Relaxed surfaces of CuAl2 (I4/mcm)

Miller indices refer to the conventional cell with roughly a = 6.1 Å, c = 4.9 Å. A slab's termination, or an adsorbate's site, needn't be the most stable one. Unless it was free, the lattice is the bulk crystal's, which may come from another functional.

A (110) slab with O added as an adsorbate (24 Al, 12 Cu and 1 O atoms), relaxed in RPBE with the first 18 atoms held:
37
Lattice="7.3815 4.3137 0 -7.3815 4.3137 0 0 0 21.3999" pbc="T T F"
Al -2.46 2.157 6.157
Al 2.46 2.157 6.157
Al 0 6.471 6.157
Cu -6.151 4.314 6.623
Cu -3.691 4.314 6.623
Cu -1.23 4.314 6.623
Cu 1.23 4.314 6.623
Cu 3.691 4.314 6.623
Cu 6.151 4.314 6.623
Al 0 2.157 7.328
Al -2.46 6.471 7.328
Al 2.46 6.471 7.328
Al -2.46 3.524 8.766
Al 2.46 3.524 8.766
Al -4.921 5.103 8.766
Al 0 5.103 8.766
Al 4.921 5.103 8.766
Al 0 7.838 8.766
Al -0.041 2.157 10.12
Al -2.457 6.471 10.1
Al 2.464 6.471 10.067
Cu -1.247 4.235 10.935
Cu -6.157 4.281 10.897
Cu -3.689 4.304 10.877
Cu 1.225 4.346 10.897
Cu 3.693 4.323 10.877
Cu 6.135 4.393 10.935
Al 2.454 2.157 11.546
Al -0.06 6.471 11.589
Al -2.691 2.157 11.991
Al 4.981 3.491 13.04
Al -2.4 5.137 13.04
Al 0.079 0.761 13.101
Al 0.079 3.553 13.101
Al -4.831 3.82 13.176
Al 2.55 4.807 13.176
O 3.336 6.471 13.383

A (110) slab with O added as an adsorbate (24 Al, 12 Cu and 1 O atoms), relaxed in RPBE with the first 18 atoms held:
37
Lattice="7.3815 4.3137 0 -7.3815 4.3137 0 0 0 21.3999" pbc="T T F"
Al -2.46 2.157 6.157
Al 2.46 2.157 6.157
Al 0 6.471 6.157
Cu -6.151 4.314 6.623
Cu -3.691 4.314 6.623
Cu -1.23 4.314 6.623
Cu 1.23 4.314 6.623
Cu 3.691 4.314 6.623
Cu 6.151 4.314 6.623
Al 0 2.157 7.328
Al -2.46 6.471 7.328
Al 2.46 6.471 7.328
Al -2.46 3.524 8.766
Al 2.46 3.524 8.766
Al -4.921 5.103 8.766
Al 0 5.103 8.766
Al 4.921 5.103 8.766
Al 0 7.838 8.766
Al -0.049 2.157 10.097
Al -2.46 6.471 10.111
Al 2.51 6.471 10.097
Cu -6.151 4.314 10.836
Cu 1.23 4.314 10.836
Cu -3.69 4.349 10.94
Cu -1.231 4.349 10.94
Cu 3.691 4.278 10.94
Cu 6.151 4.278 10.94
Al 2.385 2.157 11.542
Al 0.075 6.471 11.542
Al -2.46 2.157 11.606
Al 0.048 0.782 13.058
Al -4.969 3.532 13.058
Al 0.048 3.532 13.058
Al 2.413 5.095 13.058
Al 4.921 3.717 13.174
Al -2.46 4.911 13.174
O -2.46 6.471 13.946

A (110) slab (24 Al and 12 Cu atoms), relaxed in RPBE with the first 18 atoms held:
36
Lattice="7.3815 4.3137 0 -7.3815 4.3137 0 0 0 21.3999" pbc="T T F"
Al -2.46 2.157 6.157
Al 2.46 2.157 6.157
Al 0 6.471 6.157
Cu -6.151 4.314 6.623
Cu -3.691 4.314 6.623
Cu -1.23 4.314 6.623
Cu 1.23 4.314 6.623
Cu 3.691 4.314 6.623
Cu 6.151 4.314 6.623
Al 0 2.157 7.328
Al -2.46 6.471 7.328
Al 2.46 6.471 7.328
Al -2.46 3.524 8.766
Al 2.46 3.524 8.766
Al -4.921 5.103 8.766
Al 0 5.103 8.766
Al 4.921 5.103 8.766
Al 0 7.838 8.766
Al 0.007 2.157 10.108
Al -2.463 6.471 10.106
Al 2.46 6.471 10.107
Cu -6.149 4.312 10.887
Cu -3.691 4.313 10.882
Cu -1.229 4.314 10.881
Cu 1.232 4.315 10.887
Cu 3.691 4.314 10.882
Cu 6.153 4.314 10.881
Al -2.46 2.157 11.668
Al 2.462 2.157 11.679
Al -0.001 6.471 11.671
Al 0 0.772 13.055
Al -4.916 3.541 13.061
Al 0 3.542 13.055
Al 4.921 3.541 13.054
Al -2.461 5.087 13.054
Al 2.466 5.086 13.061
